Relaxed point defects in CsNdTe2 (R-3m)

Each is one defect in a periodic cell, named by the atoms that it adds and removes. Nearby atoms may have rearranged, and its site needn't be the most stable one. Unless it was free, the lattice is the bulk crystal's, which may come from another functional.

One Te vacancy (Cs12Nd12Te23, charge +2), relaxed in r2SCAN:
47
Lattice="-9.3297 2.6933 -8.9423 -2.3324 -9.4264 -8.9423 -11.6621 1.3466 8.9423" pbc="T T T"
Cs -11.662 -6.73 -17.864
Nd -11.65 -3.727 -13.614
Te -7.055 -6.772 -11.674
Te -13.929 -2.722 -11.669
Te -9.392 -2.719 -11.669
Cs -18.664 -5.357 -8.958
Cs -4.687 -5.407 -8.945
Cs -14.068 -5.339 -8.866
Cs -9.262 -5.344 -8.862
Cs -7.03 -1.351 -8.947
Cs -11.627 -1.32 -8.935
Te -14.138 -0.079 -6.301
Te -9.314 -8.087 -6.216
Te -16.367 -4.042 -6.19
Te -11.664 -4.018 -6.215
Te -6.967 -4.019 -6.183
Te -4.583 -8.124 -6.107
Te -21.062 -4.079 -6.131
Te -9.33 0.097 -6.108
Nd -11.951 1.182 -4.672
Nd -6.726 1.206 -4.671
Nd -11.635 -6.716 -4.48
Nd -6.985 -6.734 -4.471
Nd -9.329 -2.676 -4.471
Nd -16.263 -6.728 -4.438
Nd -18.687 -2.706 -4.444
Nd -14.037 -2.749 -4.445
Nd -4.667 -2.694 -4.405
Nd -16.398 1.344 -4.444
Te -11.662 -1.297 -2.751
Te -13.95 2.674 -2.75
Te -13.975 -5.392 -2.703
Te -9.316 -5.376 -2.74
Te -16.352 -1.357 -2.718
Te -6.991 -1.271 -2.729
Te -2.317 -1.335 -2.714
Te -18.661 2.714 -2.703
Cs -7.054 -4.074 -0.058
Cs -13.96 0.021 -0.102
Cs -11.642 -4.054 -0.014
Cs -4.626 0.02 0.009
Cs -9.328 -0.085 0.077
Te -13.99 -2.544 2.644
Te -16.2 1.281 2.649
Te -11.651 1.355 2.72
Te -9.354 -2.723 2.751
Nd -11.63 -1.293 4.503

One Nd vacancy (Cs12Nd11Te24, charge -3), relaxed in r2SCAN:
47
Lattice="-9.3297 2.6933 -8.9423 -2.3324 -9.4264 -8.9423 -11.6621 1.3466 8.9423" pbc="T T T"
Nd -11.661 -4.042 -13.419
Te -7.033 -6.729 -11.675
Te -13.945 -2.701 -11.659
Te -9.341 -2.733 -11.675
Te -11.67 -6.742 -11.646
Cs -18.701 -5.376 -9.032
Cs -11.629 -1.252 -8.97
Cs -13.949 -5.408 -8.86
Cs -9.384 -5.423 -8.862
Cs -4.766 -5.366 -8.921
Cs -7.026 -1.45 -8.924
Cs -16.204 -1.28 -8.904
Te -9.17 -8.154 -6.281
Te -16.348 -4.037 -6.256
Te -11.643 -3.873 -6.28
Te -4.629 -8.091 -6.216
Te -20.983 -4.041 -6.25
Te -6.996 -4.043 -6.207
Te -13.98 0.007 -6.178
Te -9.318 0.031 -6.217
Nd -16.24 -6.733 -4.497
Nd -7.082 -6.744 -4.454
Nd -13.947 -2.773 -4.476
Nd -9.379 -2.768 -4.453
Nd -18.661 -2.698 -4.47
Nd -4.663 -2.7 -4.475
Nd -11.66 1.344 -4.48
Nd -6.995 1.34 -4.475
Nd -16.37 1.421 -4.474
Te -16.34 -1.359 -2.773
Te -14.152 -5.319 -2.675
Te -2.331 -1.355 -2.745
Te -11.655 -1.326 -2.689
Te -6.972 -1.312 -2.721
Te -18.676 2.52 -2.671
Te -13.971 2.685 -2.691
Te -9.154 -5.29 -2.634
Cs -13.937 -8.051 -0.088
Cs -11.668 -4.088 -0.089
Cs -14.115 -0.075 -0.045
Cs -4.562 -0.027 -0.025
Cs -9.32 0.04 0.083
Te -11.829 1.241 2.627
Te -14.015 -2.737 2.71
Te -9.331 -2.719 2.682
Te -16.372 1.341 2.711
Nd -11.609 -1.282 4.446

One Nd vacancy (Cs12Nd11Te24, charge -2, atomic moments summing to 0.5 μB), relaxed in r2SCAN:
47
Lattice="-9.3297 2.6933 -8.9423 -2.3324 -9.4264 -8.9423 -11.6621 1.3466 8.9423" pbc="T T T"
Nd -11.661 -4.043 -13.418
Te -7.014 -6.733 -11.682
Te -13.94 -2.695 -11.656
Te -9.333 -2.723 -11.681
Te -11.655 -6.733 -11.645
Cs -18.701 -5.379 -9.023
Cs -11.629 -1.264 -8.974
Cs -13.95 -5.403 -8.869
Cs -9.369 -5.413 -8.87
Cs -4.752 -5.375 -8.913
Cs -7.027 -1.439 -8.918
Cs -16.203 -1.283 -8.898
Te -16.346 -4.035 -6.258
Te -11.639 -3.883 -6.253
Te -9.18 -8.149 -6.238
Te -4.643 -8.088 -6.215
Te -20.997 -4.05 -6.247
Te -6.998 -4.045 -6.196
Te -13.969 0.025 -6.194
Te -9.324 0.023 -6.213
Nd -16.272 -6.748 -4.526
Nd -18.66 -2.699 -4.489
Nd -13.957 -2.741 -4.49
Nd -4.663 -2.699 -4.475
Nd -11.659 1.346 -4.461
Nd -6.996 1.34 -4.474
Nd -16.36 1.386 -4.459
Nd -7.048 -6.728 -4.426
Nd -9.357 -2.742 -4.439
Te -16.349 -1.379 -2.755
Te -2.33 -1.352 -2.754
Te -14.142 -5.326 -2.713
Te -11.661 -1.325 -2.692
Te -6.97 -1.314 -2.714
Te -18.68 2.53 -2.699
Te -13.973 2.683 -2.69
Te -9.162 -5.291 -2.647
Cs -13.953 -8.061 -0.08
Cs -11.669 -4.082 -0.078
Cs -14.117 -0.073 -0.052
Cs -4.576 -0.019 -0.035
Cs -9.321 0.035 0.072
Te -11.823 1.242 2.638
Te -14.017 -2.736 2.705
Te -9.325 -2.72 2.684
Te -16.38 1.336 2.705
Nd -11.633 -1.306 4.43

One interstitial Te atom (Cs12Nd12Te25, charge -2), loosely relaxed in r2SCAN:
49
Lattice="-9.3297 2.6933 -8.9423 -2.3324 -9.4264 -8.9423 -11.6621 1.3466 8.9423" pbc="T T T"
Cs -11.622 -6.711 -17.816
Nd -11.685 -4.137 -13.206
Te -6.984 -6.741 -11.626
Te -9.33 -2.677 -11.625
Te -13.992 -2.62 -11.625
Te -11.832 -6.834 -11.469
Cs -4.701 -5.434 -8.963
Cs -7.056 -1.356 -8.963
Cs -18.69 -5.368 -8.904
Cs -9.364 -5.407 -8.909
Cs -14.07 -5.298 -8.901
Cs -16.264 -1.312 -8.883
Cs -11.654 -1.35 -8.905
Te -6.966 -4.021 -6.271
Te -4.671 -8.143 -6.174
Te -9.25 -8.046 -6.176
Te -16.361 -4.053 -6.208
Te -11.595 -3.99 -6.176
Te -14.028 -0.019 -6.185
Te -9.386 0.025 -6.173
Te -21.055 -4.073 -6.116
Nd -4.51 -2.605 -4.659
Nd -16.3 -6.854 -4.586
Nd -6.933 -6.664 -4.471
Nd -13.989 -2.751 -4.494
Nd -18.754 -2.747 -4.459
Nd -9.237 -2.674 -4.471
Nd -11.673 1.341 -4.46
Nd -16.374 1.381 -4.496
Nd -11.53 -6.656 -4.265
Nd -7.09 1.375 -4.267
Te -16.409 -1.393 -2.815
Te -11.602 -1.431 -2.764
Te -14.04 2.787 -2.763
Te -14.003 -5.382 -2.684
Te -6.932 -1.382 -2.686
Te -18.66 2.682 -2.686
Te -9.168 -5.294 -2.631
Te -2.299 -1.329 -2.54
Cs -14.028 -0.019 -0.641
Cs -11.663 -4.075 0.041
Cs -9.287 -0.11 0.038
Cs -4.663 0.008 0.04
Te -14.051 -3.24 2.729
Te -9.359 -2.716 2.734
Te -13.925 0.042 2.653
Te -16.83 1.57 2.725
Te -11.114 1.66 2.731
Nd -11.754 -1.261 4.353

One interstitial Te atom (Cs12Nd12Te25, charge -1, atomic moments summing to 0.6 μB), relaxed in r2SCAN:
49
Lattice="-9.3297 2.6933 -8.9423 -2.3324 -9.4264 -8.9423 -11.6621 1.3466 8.9423" pbc="T T T"
Cs -11.641 -6.725 -17.821
Nd -11.702 -4.123 -13.261
Te -7.015 -6.742 -11.638
Te -9.35 -2.694 -11.643
Te -13.99 -2.622 -11.632
Te -11.798 -6.811 -11.517
Cs -4.721 -5.422 -8.96
Cs -7.058 -1.383 -8.962
Cs -18.678 -5.402 -8.893
Cs -9.354 -5.4 -8.905
Cs -14.076 -5.314 -8.932
Cs -11.658 -1.374 -8.893
Cs -16.275 -1.318 -8.873
Te -4.68 -8.127 -6.186
Te -9.29 -8.035 -6.162
Te -21.065 -4.088 -6.155
Te -16.36 -4.078 -6.21
Te -11.603 -4.032 -6.162
Te -6.953 -4.016 -6.236
Te -14.025 -0.018 -6.198
Te -9.378 0.008 -6.186
Nd -4.512 -2.605 -4.58
Nd -16.305 -6.786 -4.488
Nd -6.937 -6.673 -4.471
Nd -18.764 -2.749 -4.488
Nd -13.996 -2.747 -4.506
Nd -9.246 -2.674 -4.474
Nd -11.681 1.334 -4.474
Nd -16.377 1.37 -4.506
Nd -7.092 1.352 -4.313
Nd -11.5 -6.641 -4.216
Te -16.439 -1.412 -2.849
Te -11.62 -1.42 -2.774
Te -14.036 2.757 -2.774
Te -14.001 -5.367 -2.663
Te -6.933 -1.385 -2.692
Te -18.651 2.675 -2.669
Te -9.176 -5.298 -2.611
Te -2.315 -1.335 -2.53
Cs -14.118 -0.082 -0.654
Cs -9.302 -0.11 0.004
Cs -11.679 -4.054 0.05
Cs -4.687 0.017 0.052
Te -13.674 0.217 2.628
Te -14.09 -3.101 2.732
Te -9.382 -2.7 2.73
Te -16.742 1.462 2.732
Te -11.096 1.661 2.727
Nd -11.711 -1.289 4.436

One interstitial Nd atom (Cs12Nd13Te24, charge +3), relaxed in r2SCAN:
49
Lattice="-9.3297 2.6933 -8.9423 -2.3324 -9.4264 -8.9423 -11.6621 1.3466 8.9423" pbc="T T T"
Nd -11.747 -4.111 -13.38
Te -14.037 -2.654 -11.758
Te -11.741 -6.777 -11.66
Te -7.003 -6.616 -11.515
Te -9.234 -2.756 -11.516
Nd -7.015 -4.048 -9.922
Cs -18.608 -5.26 -8.958
Cs -14.092 -5.346 -8.963
Cs -11.731 -1.339 -8.907
Cs -9.929 -5.733 -8.75
Te -6.995 -4.037 -6.7
Te -9.338 -8.165 -6.19
Te -4.661 -8.176 -6.18
Te -21.064 -4.077 -6.221
Te -16.3 -4.049 -6.178
Te -11.739 -4.005 -6.191
Te -9.404 0.051 -6.177
Te -14.076 -0.048 -6.128
Nd -18.698 -2.715 -4.76
Nd -6.992 -6.786 -4.533
Nd -11.615 -6.704 -4.457
Nd -9.372 -2.663 -4.532
Nd -4.576 -2.641 -4.522
Nd -16.212 -6.735 -4.432
Nd -13.966 -2.726 -4.426
Nd -11.754 1.291 -4.41
Nd -7.098 1.312 -4.435
Nd -16.342 1.386 -4.426
Te -9.236 -5.334 -2.832
Te -6.984 -1.401 -2.813
Te -13.915 -5.404 -2.706
Te -11.66 -1.4 -2.704
Te -2.337 -1.351 -2.712
Te -14.037 2.721 -2.708
Te -18.634 2.774 -2.71
Te -16.45 -1.419 -2.552
Cs -11.529 -4.058 -0.014
Cs -6.962 -4.02 -0.024
Cs -9.343 -0.101 -0.021
Cs -4.693 -0.064 0.037
Cs -0.049 -0.029 -0.01
Cs -13.981 0.007 0.069
Cs -15.716 -4.34 0.227
Cs -18.607 0.677 0.228
Te -11.625 1.369 2.734
Te -13.854 -2.71 2.841
Te -9.325 -2.666 2.761
Te -16.271 1.478 2.839
Nd -11.605 -1.244 4.507

One interstitial Nd atom (Cs12Nd13Te24, charge +2, atomic moments summing to 0.5 μB), loosely relaxed in r2SCAN:
49
Lattice="-9.3297 2.6933 -8.9423 -2.3324 -9.4264 -8.9423 -11.6621 1.3466 8.9423" pbc="T T T"
Nd -11.702 -4.091 -13.378
Te -11.734 -6.772 -11.662
Te -14.035 -2.659 -11.75
Te -7.008 -6.716 -11.519
Te -9.312 -2.73 -11.524
Nd -7.005 -4.084 -10.048
Cs -14.093 -5.345 -8.953
Cs -18.609 -5.258 -8.935
Cs -11.744 -1.333 -8.897
Cs -9.882 -5.708 -8.746
Te -6.989 -4.022 -6.654
Te -9.332 -8.164 -6.191
Te -4.659 -8.166 -6.174
Te -21.058 -4.075 -6.217
Te -16.302 -4.051 -6.175
Te -11.736 -4.004 -6.187
Te -9.403 0.046 -6.177
Te -14.062 -0.043 -6.144
Nd -18.696 -2.676 -4.615
Nd -6.986 -6.757 -4.541
Nd -16.226 -6.728 -4.451
Nd -11.612 -6.708 -4.467
Nd -9.346 -2.676 -4.541
Nd -4.614 -2.658 -4.533
Nd -13.997 -2.719 -4.424
Nd -11.751 1.297 -4.412
Nd -7.081 1.331 -4.449
Nd -16.342 1.365 -4.429
Te -9.248 -5.339 -2.817
Te -6.991 -1.388 -2.8
Te -13.915 -5.413 -2.717
Te -11.647 -1.403 -2.716
Te -2.341 -1.351 -2.729
Te -14.034 2.737 -2.714
Te -18.639 2.77 -2.718
Te -16.373 -1.38 -2.562
Cs -11.532 -4.061 0
Cs -6.983 -4.033 -0.007
Cs -9.344 -0.089 -0.024
Cs -0.049 -0.028 0
Cs -4.688 -0.085 0.05
Cs -13.961 0.023 0.072
Cs -15.764 -4.322 0.226
Cs -18.614 0.623 0.221
Te -11.627 1.361 2.736
Te -13.878 -2.697 2.817
Te -9.323 -2.647 2.76
Te -16.275 1.456 2.821
Nd -11.612 -1.274 4.503

Te in place of one Cs atom (Cs11Nd12Te25, charge +1), relaxed in r2SCAN:
48
Lattice="-9.3297 2.6933 -8.9423 -2.3324 -9.4264 -8.9423 -11.6621 1.3466 8.9423" pbc="T T T"
Te -13.94 -5.616 -15.146
Nd -11.654 -3.97 -13.368
Te -7.082 -6.685 -11.796
Te -11.668 -6.754 -11.7
Te -13.987 -2.705 -11.692
Te -9.314 -2.692 -11.714
Cs -18.712 -5.484 -9.032
Cs -13.997 -5.379 -8.974
Cs -9.343 -5.369 -8.998
Cs -11.581 -1.232 -8.977
Cs -16.3 -1.409 -8.925
Te -2.364 -8.296 -7.869
Te -9.258 -8.045 -6.289
Te -11.672 -4.057 -6.275
Te -6.994 -4.046 -6.268
Te -21.08 -4.27 -6.232
Te -16.402 -4.047 -6.248
Te -9.347 -0.067 -6.162
Te -13.964 -0.045 -6.222
Nd -16.3 1.401 -4.553
Nd -16.352 -6.759 -4.504
Nd -11.704 -6.763 -4.524
Nd -13.994 -2.774 -4.517
Nd -9.345 -2.762 -4.51
Nd -4.623 -2.7 -4.506
Nd -7.103 -6.61 -4.433
Nd -18.511 -2.55 -4.404
Nd -11.639 1.105 -4.359
Nd -7.046 1.112 -4.376
Te -14.007 -5.452 -2.766
Te -2.312 -1.344 -2.788
Te -18.643 2.69 -2.814
Te -13.925 2.73 -2.839
Te -9.359 -5.417 -2.716
Te -11.674 -1.505 -2.671
Te -6.998 -1.493 -2.684
Te -16.283 -1.292 -2.722
Cs -16.348 -4.057 -0.075
Cs -4.578 -0.028 -0.1
Cs -11.679 -4.118 -0.003
Cs -13.993 0.021 -0.011
Cs -9.309 -0.012 -0.015
Cs -18.76 0.141 -0.032
Te -13.992 -2.725 2.7
Te -9.319 -2.706 2.676
Te -16.365 1.316 2.699
Te -11.675 1.347 2.661
Nd -11.65 -1.313 4.437

Te in place of one Cs atom (Cs11Nd12Te25, charge +3), loosely relaxed in r2SCAN:
48
Lattice="-9.3297 2.6933 -8.9423 -2.3324 -9.4264 -8.9423 -11.6621 1.3466 8.9423" pbc="T T T"
Nd -11.485 -4.008 -13.517
Te -11.69 -6.694 -11.794
Te -14.006 -2.829 -11.85
Te -9.301 -2.725 -11.682
Te -7.016 -6.724 -11.647
Cs -13.996 -5.432 -8.955
Cs -9.477 -5.407 -8.983
Cs -16.313 -1.408 -8.953
Cs -18.611 -5.448 -8.891
Cs -11.68 -1.526 -8.9
Te -4.091 -8.366 -7.005
Te -20.895 -4.076 -6.284
Te -7.184 -4.119 -6.272
Te -9.284 -0.039 -6.297
Te -14.005 0.107 -6.308
Te -9.375 -8.049 -6.212
Te -16.225 -4.1 -6.086
Te -11.807 -4.1 -6.065
Nd -4.971 -2.881 -4.598
Nd -14.023 -2.388 -4.579
Nd -11.555 1.327 -4.603
Nd -18.619 -2.709 -4.463
Nd -9.449 -2.646 -4.464
Nd -6.983 1.333 -4.492
Nd -16.312 1.397 -4.454
Nd -11.667 -6.817 -4.438
Nd -16.382 -6.738 -4.412
Nd -7.292 -6.634 -4.321
Te -13.879 2.742 -2.876
Te -7.03 -1.391 -2.741
Te -16.293 -1.287 -2.724
Te -11.708 -1.263 -2.748
Te -9.449 -5.336 -2.626
Te -18.614 2.699 -2.641
Te -13.986 -5.784 -2.214
Te -1.948 -1.198 -2.199
Te -14.226 -7.938 -0.37
Cs -16.397 -3.865 0.007
Cs -18.657 0.042 0.001
Cs -9.366 0.028 -0.013
Cs -13.982 0.088 0.008
Cs -4.826 0.058 -0.038
Cs -11.681 -3.929 0.139
Te -9.275 -2.681 2.74
Te -11.702 1.341 2.844
Te -14 -2.538 2.872
Te -16.254 1.253 2.855
Nd -11.507 -1.38 4.499

Te in place of one Cs atom (Cs11Nd12Te25, charge -1), relaxed in r2SCAN:
48
Lattice="-9.3297 2.6933 -8.9423 -2.3324 -9.4264 -8.9423 -11.6621 1.3466 8.9423" pbc="T T T"
Nd -11.665 -4.02 -13.353
Te -9.312 -2.658 -11.66
Te -14.023 -2.634 -11.656
Te -11.671 -6.713 -11.59
Te -6.919 -6.713 -11.633
Cs -9.29 -5.375 -8.959
Cs -14.045 -5.328 -8.952
Cs -11.672 -1.321 -8.979
Cs -19.081 -5.411 -8.932
Te -9.279 1.369 -8.567
Te -9.272 -8.081 -6.287
Te -16.368 -4.019 -6.269
Te -11.635 -4.019 -6.273
Te -6.991 -4.044 -6.249
Te -13.978 0.022 -6.207
Te -4.659 -8.059 -6.084
Te -21.014 -3.998 -6.093
Te -9.363 0.153 -6.074
Nd -11.664 -6.753 -4.553
Nd -16.295 -6.728 -4.528
Nd -6.999 -6.712 -4.469
Nd -9.317 -2.77 -4.474
Nd -18.656 -2.669 -4.463
Nd -13.997 -2.708 -4.512
Nd -4.649 -2.664 -4.502
Nd -16.36 1.352 -4.513
Nd -6.919 1.438 -4.388
Nd -11.776 1.435 -4.347
Te -2.319 -1.331 -2.865
Te -18.676 2.709 -2.87
Te -13.971 -5.399 -2.819
Te -7.001 -1.325 -2.752
Te -9.361 -5.384 -2.729
Te -16.287 -1.35 -2.739
Te -11.635 -1.358 -2.744
Te -14.113 2.746 -2.65
Cs -16.2 -4.2 0.005
Cs -11.765 -4.196 -0.005
Cs -7.003 -4.008 -0.015
Cs -18.608 -0.025 -0.04
Cs -14.019 -0.005 -0.006
Cs -9.286 -0.026 -0.019
Cs -4.281 -0.043 0.006
Te -11.659 1.35 2.631
Te -14.01 -2.712 2.697
Te -9.345 -2.718 2.668
Te -16.361 1.385 2.716
Nd -11.668 -1.345 4.434

Te in place of one Cs atom (Cs11Nd12Te25, charge -3), relaxed in r2SCAN:
48
Lattice="-9.3297 2.6933 -8.9423 -2.3324 -9.4264 -8.9423 -11.6621 1.3466 8.9423" pbc="T T T"
Te -13.967 -5.422 -14.833
Nd -11.668 -4.033 -13.235
Te -6.886 -6.758 -11.631
Te -13.981 -2.583 -11.569
Te -9.296 -2.588 -11.631
Te -11.669 -6.741 -11.458
Cs -19.294 -5.386 -8.951
Cs -9.209 -5.319 -8.954
Cs -14.067 -5.266 -8.94
Cs -7.285 -0.85 -8.945
Cs -11.346 -0.795 -8.943
Te -9.19 -8.091 -6.327
Te -16.434 -4 -6.321
Te -11.6 -3.913 -6.332
Te -6.984 -4.033 -6.241
Te -13.945 0.028 -6.233
Te -21.062 -4.08 -5.911
Te -9.342 0.04 -5.896
Nd -16.333 -6.729 -4.651
Nd -11.626 -6.71 -4.675
Nd -14.022 -2.693 -4.529
Nd -4.642 -2.683 -4.511
Nd -16.34 1.321 -4.527
Nd -6.989 -6.712 -4.417
Nd -18.683 -2.708 -4.434
Nd -9.303 -2.697 -4.418
Nd -11.701 1.321 -4.27
Nd -6.991 1.339 -4.297
Te -13.982 -5.428 -3.051
Te -2.267 -1.31 -3.025
Te -9.383 -5.417 -2.712
Te -16.339 -1.356 -2.704
Te -11.725 -1.477 -2.617
Te -6.891 -1.388 -2.629
Te -14.137 2.699 -2.618
Te -13.998 -8.063 -0.005
Cs -11.979 -4.586 -0.009
Cs -16.037 -4.538 -0.002
Cs -6.999 -4.042 0
Cs -14.115 -0.075 0.008
Cs -9.26 -0.127 0.001
Cs -4.03 -0.001 0.001
Te -11.654 1.348 2.508
Te -9.346 -2.807 2.624
Te -14.031 -2.806 2.688
Te -16.441 1.366 2.685
Nd -11.659 -1.355 4.293
Te -9.359 0.032 5.894

Te in place of one Cs atom (Cs11Nd12Te25, charge -2, atomic moments summing to 0.6 μB), relaxed in r2SCAN:
48
Lattice="-9.3297 2.6933 -8.9423 -2.3324 -9.4264 -8.9423 -11.6621 1.3466 8.9423" pbc="T T T"
Te -13.982 -5.42 -14.881
Nd -11.666 -4.038 -13.268
Te -6.907 -6.756 -11.638
Te -13.984 -2.6 -11.591
Te -9.303 -2.604 -11.642
Te -11.666 -6.738 -11.494
Cs -9.227 -5.329 -8.957
Cs -4.421 -5.813 -8.945
Cs -19.18 -5.381 -8.947
Cs -14.051 -5.29 -8.944
Cs -11.408 -0.895 -8.941
Cs -7.244 -0.922 -8.943
Te -9.208 -8.095 -6.309
Te -16.414 -4.008 -6.296
Te -11.611 -3.928 -6.314
Te -6.988 -4.035 -6.241
Te -13.945 0.026 -6.222
Te -21.033 -4.064 -5.969
Te -9.352 0.03 -5.944
Nd -11.626 -6.713 -4.659
Nd -16.332 -6.73 -4.617
Nd -14.018 -2.691 -4.524
Nd -4.657 -2.689 -4.519
Nd -16.334 1.32 -4.523
Nd -6.992 -6.711 -4.421
Nd -18.668 -2.702 -4.425
Nd -9.307 -2.699 -4.423
Nd -11.699 1.323 -4.287
Nd -6.994 1.341 -4.329
Te -13.973 -5.42 -3.006
Te -2.292 -1.324 -2.976
Te -9.382 -5.416 -2.724
Te -16.338 -1.356 -2.704
Te -6.911 -1.382 -2.651
Te -11.713 -1.462 -2.632
Te -14.118 2.705 -2.636
Te -13.996 -8.065 -0.001
Cs -11.916 -4.493 -0.003
Cs -6.998 -4.042 -0.002
Cs -14.099 -0.062 0.01
Cs -9.275 -0.099 -0.004
Cs -4.146 -0.005 0.002
Te -9.342 -2.79 2.648
Te -11.659 1.347 2.55
Te -14.023 -2.787 2.7
Te -16.418 1.365 2.692
Nd -11.66 -1.354 4.324
Te -9.345 0.03 5.935

Te in place of one Nd atom (Cs12Nd11Te25, charge -1), relaxed in r2SCAN:
48
Lattice="-9.3297 2.6933 -8.9423 -2.3324 -9.4264 -8.9423 -11.6621 1.3466 8.9423" pbc="T T T"
Nd -11.65 -4.05 -13.411
Te -11.682 -6.739 -11.657
Te -14 -2.717 -11.68
Te -7.127 -6.718 -11.641
Te -9.32 -2.675 -11.647
Cs -18.652 -5.41 -8.975
Cs -14.016 -5.385 -8.92
Cs -11.654 -1.446 -8.931
Cs -9.404 -5.433 -8.844
Cs -4.942 -5.269 -8.819
Te -8.85 -8.321 -6.506
Te -4.546 -8.113 -6.238
Te -20.984 -4.059 -6.228
Te -16.362 -4.034 -6.202
Te -7.054 -3.994 -6.171
Te -13.937 -0.134 -6.23
Te -9.345 -0.046 -6.234
Te -11.74 -4.133 -6.082
Nd -6.977 -6.821 -4.577
Nd -16.245 1.376 -4.627
Te -11.702 -6.75 -4.491
Nd -18.679 -2.679 -4.458
Nd -4.672 -2.703 -4.467
Nd -11.653 1.308 -4.489
Nd -7.019 1.332 -4.472
Nd -16.36 -6.659 -4.351
Nd -9.382 -2.732 -4.424
Nd -14.083 -2.739 -4.322
Te -18.601 2.775 -2.878
Te -9.393 -5.518 -2.843
Te -2.282 -1.408 -2.774
Te -7.007 -1.367 -2.708
Te -11.659 -1.333 -2.663
Te -16.399 -1.23 -2.721
Te -13.971 2.661 -2.737
Te -14.471 -5.157 -2.432
Cs -13.928 -8.048 -0.095
Cs -11.723 -4.12 -0.074
Cs -4.405 -0.14 -0.119
Cs -7.037 -4.076 -0.03
Cs -13.975 0.004 0.021
Cs -18.679 0.086 -0.009
Cs -9.273 0.064 0.075
Te -14 -2.693 2.711
Te -9.345 -2.724 2.662
Te -16.324 1.349 2.742
Te -11.631 1.448 2.837
Nd -11.625 -1.348 4.43

Te in place of one Nd atom (Cs12Nd11Te25, charge -3), loosely relaxed in r2SCAN:
48
Lattice="-9.3297 2.6933 -8.9423 -2.3324 -9.4264 -8.9423 -11.6621 1.3466 8.9423" pbc="T T T"
Nd -11.631 -4.017 -13.407
Te -6.951 -6.735 -11.698
Te -13.915 -2.659 -11.659
Te -9.298 -2.699 -11.674
Te -11.622 -6.712 -11.639
Cs -18.56 -5.361 -8.929
Cs -9.342 -5.395 -8.875
Cs -13.92 -5.275 -8.937
Cs -4.858 -5.325 -8.871
Cs -16.182 -1.262 -8.887
Cs -11.59 -1.236 -8.945
Cs -7.03 -1.492 -8.839
Te -9.072 -8.13 -6.305
Te -20.974 -4.039 -6.253
Te -11.631 -3.87 -6.258
Te -4.6 -8.066 -6.194
Te -16.267 -4.037 -6.214
Te -13.95 0.046 -6.17
Te -9.293 0.043 -6.192
Te -7.01 -4.037 -6.14
Nd -18.658 -2.713 -4.507
Nd -13.926 -2.72 -4.457
Nd -4.653 -2.66 -4.467
Nd -6.943 1.346 -4.463
Nd -11.623 1.374 -4.463
Nd -16.343 1.456 -4.5
Nd -16.02 -6.741 -4.42
Nd -7.048 -6.731 -4.413
Nd -9.372 -2.757 -4.413
Te -16.411 -1.331 -2.853
Te -2.327 -1.366 -2.728
Te -11.624 -1.286 -2.674
Te -6.963 -1.292 -2.691
Te -13.946 2.686 -2.683
Te -9.146 -5.298 -2.608
Te -14.194 -5.076 -2.456
Te -18.524 2.438 -2.41
Cs -14.325 -0.245 -0.23
Cs -13.932 -8.008 -0.066
Cs -11.606 -4.033 -0.04
Cs -4.516 -0.003 -0.033
Cs -9.297 0.1 0.107
Te -12.287 1.218 2.12
Te -14.028 -2.724 2.705
Te -9.312 -2.683 2.681
Te -16.326 1.359 2.75
Te -10.42 1.472 4.256
Nd -11.634 -1.271 4.402

Te in place of one Nd atom (Cs12Nd11Te25, charge -2, atomic moments summing to 0.6 μB), relaxed in r2SCAN:
48
Lattice="-9.3297 2.6933 -8.9423 -2.3324 -9.4264 -8.9423 -11.6621 1.3466 8.9423" pbc="T T T"
Nd -11.634 -4.008 -13.423
Te -11.619 -6.703 -11.659
Te -6.983 -6.71 -11.684
Te -13.928 -2.667 -11.677
Te -9.305 -2.677 -11.681
Cs -13.924 -5.269 -8.953
Cs -11.594 -1.268 -8.955
Cs -9.354 -5.401 -8.869
Cs -4.769 -5.352 -8.878
Cs -18.568 -5.34 -8.944
Cs -16.201 -1.263 -8.903
Cs -7.024 -1.506 -8.843
Te -9.159 -8.143 -6.269
Te -20.97 -4.031 -6.252
Te -11.637 -3.896 -6.258
Te -4.614 -8.065 -6.201
Te -6.998 -4.053 -6.173
Te -16.294 -4.034 -6.221
Te -13.931 0.036 -6.204
Te -9.291 0.026 -6.198
Nd -16.224 -6.75 -4.452
Nd -18.657 -2.683 -4.51
Nd -13.91 -2.694 -4.524
Nd -4.664 -2.681 -4.475
Nd -16.27 1.416 -4.525
Nd -11.605 1.375 -4.466
Nd -6.962 1.35 -4.476
Te -12.773 -7.79 -4.383
Nd -7.063 -6.734 -4.424
Nd -9.368 -2.767 -4.425
Te -16.354 -1.366 -2.825
Te -2.362 -1.355 -2.713
Te -11.644 -1.305 -2.69
Te -6.96 -1.296 -2.722
Te -13.934 2.685 -2.696
Te -9.168 -5.306 -2.625
Te -14.145 -5.231 -2.59
Te -18.506 2.417 -2.436
Cs -14.248 -0.151 -0.181
Cs -13.951 -8.062 -0.019
Cs -11.605 -4.029 -0.038
Cs -4.567 0.016 -0.016
Cs -9.275 0.059 0.034
Te -12.117 1.256 2.238
Te -13.992 -2.687 2.71
Te -9.323 -2.642 2.71
Te -16.34 1.353 2.719
Nd -11.648 -1.247 4.466
